Relaxed structures: Pnma Bi2S3(100) on F-43m GaAs(110)

1 cell of Bi2S3(100) on 2 of GaAs(110), with [010] along [1-10]; the film is strained by +1.8% and +0.2% in the plane and −0.5% along its normal. The learned potential PET-MAD placed the film on the substrate, for up to three pairs of terminations. DFT then relaxed up to 6 Å on each side of the interface, with the rest of the substrate held and the rest of the film rigid, and the same atoms of each slab alone.

The interface (24 As, 16 Bi, 24 Ga and 24 S atoms), relaxed in r2SCAN+rVV10:
88
Lattice="3.9949 0 0 0 11.2994 0 0 0 60.48" pbc="T T F"
As 3.987 1.229 7.018
As 3.987 6.878 7.018
Ga 1.99 2.421 7.687
Ga 1.99 8.071 7.687
Ga 3.994 0.015 9.172
Ga 3.994 5.665 9.172
As 1.995 4.246 9.272
As 1.995 9.896 9.272
As 3.994 1.387 11.238
As 3.994 7.037 11.238
Ga 1.997 2.811 11.269
Ga 1.997 8.46 11.269
Ga 0 0 13.251
As 1.998 4.237 13.251
Ga 0 5.65 13.251
As 1.998 9.887 13.251
As 0 1.412 15.248
Ga 1.998 2.825 15.248
As 0 7.062 15.248
Ga 1.998 8.475 15.248
Ga 0 0 17.246
As 1.998 4.237 17.246
Ga 0 5.65 17.246
As 1.998 9.887 17.246
As 0 1.412 19.243
Ga 1.998 2.825 19.243
As 0 7.062 19.243
Ga 1.998 8.475 19.243
Ga 0 0 21.241
As 1.998 4.237 21.241
Ga 0 5.65 21.241
As 1.998 9.887 21.241
As 0 1.412 23.238
Ga 1.998 2.825 23.238
As 0 7.062 23.238
Ga 1.998 8.475 23.238
As 1.998 4.257 25.22
Ga 0 11.257 25.2
Ga 0 5.676 25.265
As 1.998 9.842 25.27
As 0 1.467 27.129
Ga 1.997 2.9 27.254
As 0 7.012 27.35
Ga 1.997 8.426 27.303
Ga 0 11.04 28.768
Ga 3.994 5.308 29.172
As 1.997 3.943 29.407
As 1.997 9.836 29.396
S 3.993 6.395 31.402
Bi 1.995 8.126 32.064
S 1.994 3.427 32.623
S 3.991 9.978 33.309
Bi 3.991 4.572 33.867
Bi 1.995 0.779 34.2
S 1.994 7.053 34.511
S 3.992 2.172 35.385
Bi 3.988 8.738 35.657
S 1.994 10.598 36.356
S 0 5.017 37.186
Bi 1.997 3.232 37.805
S 2.001 7.87 38.231
S 0.003 1.435 39.045
Bi 0.002 6.546 39.415
Bi 1.999 10.5 39.794
S 2 4.322 40.167
S 0.004 9.187 40.986
Bi 0.005 2.517 41.412
S 2 0.729 42.026
S 0 6.384 42.849
Bi 1.998 8.166 43.473
S 1.995 3.526 43.894
S 3.993 9.966 44.711
Bi 3.994 4.85 45.077
Bi 1.996 0.895 45.463
S 1.996 7.075 45.835
S 3.991 2.213 46.647
Bi 3.991 8.88 47.073
S 1.996 10.669 47.693
S 0.005 5 48.502
Bi 2.002 3.192 49.154
S 2 7.848 49.555
S 0.004 1.412 50.328
Bi 0.003 6.473 50.709
Bi 1.999 10.263 51.258
S 2.002 4.342 51.499
S 0.002 9.067 52.469
Bi 0.007 2.363 52.682
S 2.004 0.725 53.409

The strained slab of Pnma Bi2S3(100) alone (16 Bi and 24 S atoms), relaxed in r2SCAN+rVV10:
40
Lattice="3.9949 0 0 0 11.2994 0 0 0 35.84" pbc="T T F"
S 0.007 6.335 6.965
Bi 2.005 7.98 7.689
S 2.004 3.388 7.9
S 0.007 9.969 8.859
Bi 0.007 4.596 9.11
Bi 2.004 0.811 9.665
S 2.004 7.044 10.044
S 0.007 2.182 10.812
Bi 0.006 8.834 11.212
S 2.004 10.649 11.869
S 0.007 5.006 12.665
Bi 2.004 3.22 13.284
S 2.007 7.859 13.71
S 0.009 1.424 14.524
Bi 0.008 6.534 14.894
Bi 2.006 10.489 15.273
S 2.007 4.311 15.646
S 0.011 9.176 16.465
Bi 0.011 2.506 16.891
S 2.006 0.718 17.505
S 0.006 6.373 18.328
Bi 2.005 8.155 18.952
S 2.001 3.515 19.373
S 0.004 9.955 20.19
Bi 0.005 4.839 20.556
Bi 2.003 0.884 20.942
S 2.002 7.063 21.314
S 0.003 2.202 22.126
Bi 0.003 8.869 22.552
S 2.002 10.657 23.172
S 0.012 4.989 23.981
Bi 2.008 3.181 24.633
S 2.007 7.837 25.034
S 0.01 1.401 25.807
Bi 0.01 6.462 26.189
Bi 2.006 10.252 26.737
S 2.008 4.331 26.978
S 0.008 9.056 27.948
Bi 0.014 2.352 28.161
S 2.01 0.714 28.888
